Relaxed structures from a DFT study of F on O's site in SrTiO3 (I4/mcm); on the O site with 2 Ti at 1.96 Å and 4 Sr at 2.67 to 2.85 Å

They can include metastable forms, forms that only their symmetry keeps from distorting, and reference structures, such as a clean host or a free molecule. Many lattices were held, and may come from another functional. Learned potentials proposed many of the starting structures, and made any amorphous part.

A supercell with the defect (1 F, 77 O, 26 Sr and 26 Ti atoms, charge +1), relaxed in r2SCAN:
130
Lattice="11.0356 -5.5178 0 8.2767 8.2767 3.913 -2.7588 2.759 11.7386" pbc="T T T"
Sr 8.293 0.015 1.948
Sr 5.537 2.761 1.938
O 8.256 -2.728 1.963
Sr 11.051 -2.725 1.969
O 5.518 -0.052 1.965
Sr 2.784 0.015 1.964
O 11.036 -0.042 1.967
O 2.743 2.783 1.965
O 9.602 -4.203 3.87
Ti 8.302 -2.755 3.891
O 4.184 -1.443 3.941
O 9.708 -1.441 3.944
Ti 5.542 0.005 3.889
Ti 11.066 0.007 3.893
O 4.078 1.313 3.894
O 9.598 1.321 3.895
O 15.113 1.297 3.886
O 1.319 1.425 3.896
O 6.838 1.43 3.9
O 12.351 1.442 3.905
Ti 13.871 2.712 3.886
Ti 2.786 2.762 3.89
Ti 8.31 2.757 3.889
O 15.259 4.042 3.947
O 4.198 4.069 3.943
O 9.714 4.092 3.949
Ti 11.163 5.424 3.898
Ti 5.564 5.502 3.889
F 9.548 6.783 3.883
O 6.85 6.951 3.906
O 6.946 -1.337 3.952
O 12.469 -1.327 3.95
O 6.957 4.19 3.957
O 12.505 4.206 3.961
Sr 2.777 0 5.849
Sr 8.298 -0.002 5.85
O 8.281 -2.807 5.879
Sr 11.057 -2.76 5.85
O 5.51 0.02 5.879
O 11.023 0.025 5.879
Sr 13.817 -0.013 5.859
O 2.755 2.713 5.878
O 8.278 2.716 5.877
Sr 11.054 2.73 5.872
O 13.801 2.707 5.875
Sr 5.538 2.753 5.853
Sr 16.558 2.755 5.88
O 5.504 5.548 5.877
Sr 8.282 5.501 5.877
Sr 13.83 5.521 5.889
O 10.988 5.575 5.86
O 8.305 8.193 5.86
Ti 8.297 -2.761 7.801
O 6.839 -1.449 7.82
O 9.593 -1.338 7.819
Ti 5.538 0.001 7.798
Ti 11.054 -0.004 7.805
Ti 2.778 2.759 7.801
Ti 8.296 2.763 7.799
Ti 13.811 2.759 7.801
O 1.316 4.071 7.809
O 6.84 4.079 7.802
O 12.351 4.08 7.781
O 4.078 4.178 7.817
O 9.597 4.183 7.814
O 15.116 4.18 7.818
Ti 5.535 5.521 7.803
Ti 11.053 5.524 7.799
Ti 8.301 8.277 7.801
O 1.425 1.31 7.859
O 6.941 1.318 7.854
O 12.455 1.318 7.857
O 4.183 1.417 7.864
O 9.7 1.42 7.863
O 15.215 1.42 7.866
O 6.94 6.838 7.857
O 9.701 6.939 7.879
Sr 2.785 0 9.727
Sr 8.286 0.027 9.735
Sr 0.016 2.766 9.746
O 8.282 -2.759 9.811
O 11.028 -0.052 9.794
O 5.513 -0.048 9.797
O 2.741 2.778 9.795
Sr 5.528 2.773 9.75
O 8.263 2.777 9.791
Sr 11.05 2.761 9.756
O 13.77 2.788 9.788
Sr 2.771 5.523 9.758
O 5.514 5.468 9.791
Sr 8.291 5.519 9.761
O 11.037 5.467 9.789
Sr 13.814 5.518 9.762
Sr 5.536 8.277 9.759
O 8.261 8.305 9.791
Ti 8.192 -2.639 11.723
Ti 11.04 0.007 11.715
Ti 5.474 0.058 11.714
O 4.026 1.276 11.716
O 9.561 1.274 11.721
O 6.799 1.446 11.731
O 12.333 1.431 11.727
O 1.246 1.462 11.731
Ti 2.746 2.787 11.715
Ti 8.287 2.761 11.711
Ti 13.809 2.76 11.709
Ti 5.534 5.518 11.71
Ti 11.052 5.516 11.708
O 4.065 6.821 11.716
O 9.586 6.825 11.729
O 6.828 6.944 11.727
O 12.353 6.939 11.726
Ti 8.29 8.279 11.713
O 9.744 -1.517 11.773
O 6.974 -1.296 11.787
O 4.199 4.049 11.772
O 9.712 4.055 11.768
O 15.221 4.069 11.767
O 1.449 4.203 11.781
O 6.955 4.19 11.777
O 12.464 4.184 11.783
O 6.943 9.696 11.775
Sr 13.798 5.515 13.648
Sr 11.056 2.749 13.669
O 13.802 2.712 13.706
O 5.507 5.547 13.706
Sr 8.295 5.495 13.656
O 11.024 5.545 13.709
O 8.255 8.246 13.724
Sr 5.524 8.263 13.651
